Relaxed crystal structures

Dy2O3 (C2/m), relaxed in r2SCAN+rVV10:
{"group": "C2/m", "cell": {"a": 13.862, "b": 3.481, "c": 8.579, "beta": 100.04}, "sites": [["Dy", "4i", 0.135, 0, 0.4875], ["Dy", "4i", 0.1904, 0, 0.1372], ["Dy", "4i", 0.4666, 0, 0.1874], ["O", "2a", 0, 0, 0], ["O", "4i", 0.0285, 0, 0.6561], ["O", "4i", 0.2947, 0, 0.3753], ["O", "4i", 0.3252, 0, 0.0297], ["O", "4i", 0.3719, 0, 0.7169]]}

Dy2Se2S (Pnma), relaxed in r2SCAN+rVV10:
{"group": "Pnma", "cell": {"a": 10.794, "b": 3.975, "c": 10.922}, "sites": [["Dy", "4c", 0.9868, 0.25, 0.3101], ["Dy", "4c", 0.3065, 0.25, 0.5154], ["Se", "4c", 0.0509, 0.25, 0.8734], ["Se", "4c", 0.8805, 0.25, 0.5566], ["S", "4c", 0.2233, 0.25, 0.1913]]}

Dy2Se2S (Pnma), relaxed in r2SCAN+rVV10:
{"group": "Pnma", "cell": {"a": 7.548, "b": 3.942, "c": 15.581}, "sites": [["Dy", "4c", 0.1327, 0.25, 0.2108], ["Dy", "4c", 0.7615, 0.25, 0.5457], ["Se", "4c", 0.0072, 0.25, 0.3917], ["Se", "4c", 0.3782, 0.25, 0.5707], ["S", "4c", 0.6583, 0.25, 0.7183]]}

Dy2GeBr2 (P-3m1), relaxed in r2SCAN+rVV10:
{"group": "P-3m1", "cell": {"a": 4.105, "c": 9.781}, "sites": [["Dy", "2d", "1/3", "2/3", 0.1617], ["Ge", "1a", 0, 0, 0], ["Br", "2d", "1/3", "2/3", 0.6597]]}

Dy2TeSe2 (Immm), relaxed in r2SCAN+rVV10:
{"group": "Immm", "cell": {"a": 4.216, "b": 5.624, "c": 13.277}, "sites": [["Dy", "4i", 0, 0, 0.1661], ["Te", "2b", 0, 0.5, 0.5], ["Se", "4j", 0.5, 0, 0.31]]}

Dy2TeSe2 (Pnma), relaxed in r2SCAN+rVV10:
{"group": "Pnma", "cell": {"a": 11.256, "b": 4.116, "c": 11.32}, "sites": [["Dy", "4c", 0.9876, 0.25, 0.3212], ["Dy", "4c", 0.2953, 0.25, 0.5097], ["Te", "4c", 0.0468, 0.25, 0.8733], ["Se", "4c", 0.8835, 0.25, 0.557], ["Se", "4c", 0.2276, 0.25, 0.1919]]}
